Relaxed crystal structures

TbRu3B2 (P6/mmm), relaxed in PBE:
{"group": "P6/mmm", "cell": {"a": 5.511, "c": 3.026}, "sites": [["Tb", "1a", 0, 0, 0], ["Ru", "3g", 0.5, 0, 0.5], ["B", "2c", "1/3", "2/3", 0]]}

TbRuB2 (Pnma), relaxed in PBE:
{"group": "Pnma", "cell": {"a": 5.926, "b": 5.334, "c": 6.379}, "sites": [["Tb", "4c", 0.0102, 0.25, 0.6623], ["Ru", "4c", 0.1828, 0.25, 0.1821], ["B", "8d", 0.3712, 0.0848, 0.4605]]}

TbB2C2 (P4/mbm), relaxed in PBE:
{"group": "P4/mbm", "cell": {"a": 5.357, "c": 3.6}, "sites": [["Tb", "2a", 0, 0, 0], ["B", "4h", 0.3629, 0.8629, 0.5], ["C", "4h", 0.1616, 0.6616, 0.5]]}

TbCrB4 (Cmmm), relaxed in PBE:
{"group": "Cmmm", "cell": {"a": 7.292, "b": 9.389, "c": 3.454}, "sites": [["Tb", "4i", 0, 0.3021, 0], ["Cr", "4g", 0.1625, 0, 0], ["B", "4h", 0.371, 0, 0.5], ["B", "4j", 0, 0.0909, 0.5], ["B", "8q", 0.2232, 0.1558, 0.5]]}

TbCr2B6 (Immm), relaxed in PBE:
{"group": "Immm", "cell": {"a": 6.493, "b": 8.288, "c": 3.075}, "sites": [["Tb", "2a", 0, 0, 0], ["Cr", "4h", 0, 0.3458, 0.5], ["B", "4f", 0.1413, 0.5, 0], ["B", "8n", 0.2376, 0.3035, 0]]}

TbWB4 (Cmmm), relaxed in PBE:
{"group": "Cmmm", "cell": {"a": 7.431, "b": 9.526, "c": 3.629}, "sites": [["Tb", "4i", 0, 0.3001, 0], ["W", "4g", 0.1699, 0, 0], ["B", "4h", 0.3755, 0, 0.5], ["B", "4j", 0, 0.0917, 0.5], ["B", "8q", 0.2246, 0.1578, 0.5]]}

TbTa2B6 (P6/mmm), relaxed in PBE:
{"group": "P6/mmm", "cell": {"a": 5.464, "c": 3.486}, "sites": [["Tb", "1a", 0, 0, 0], ["Ta", "2c", "1/3", "2/3", 0], ["B", "6k", 0.3396, 0, 0.5]]}

TbHf2B6 (P6/mmm), relaxed in PBE:
{"group": "P6/mmm", "cell": {"a": 5.547, "c": 3.606}, "sites": [["Tb", "1a", 0, 0, 0], ["Hf", "2c", "1/3", "2/3", 0], ["B", "6k", 0.3387, 0, 0.5]]}

TbVB4 (Cmmm), relaxed in PBE:
{"group": "Cmmm", "cell": {"a": 7.391, "b": 9.49, "c": 3.457}, "sites": [["Tb", "4i", 0, 0.303, 0], ["V", "4g", 0.1656, 0, 0], ["B", "4h", 0.3749, 0, 0.5], ["B", "4j", 0, 0.0921, 0.5], ["B", "8q", 0.2239, 0.1565, 0.5]]}
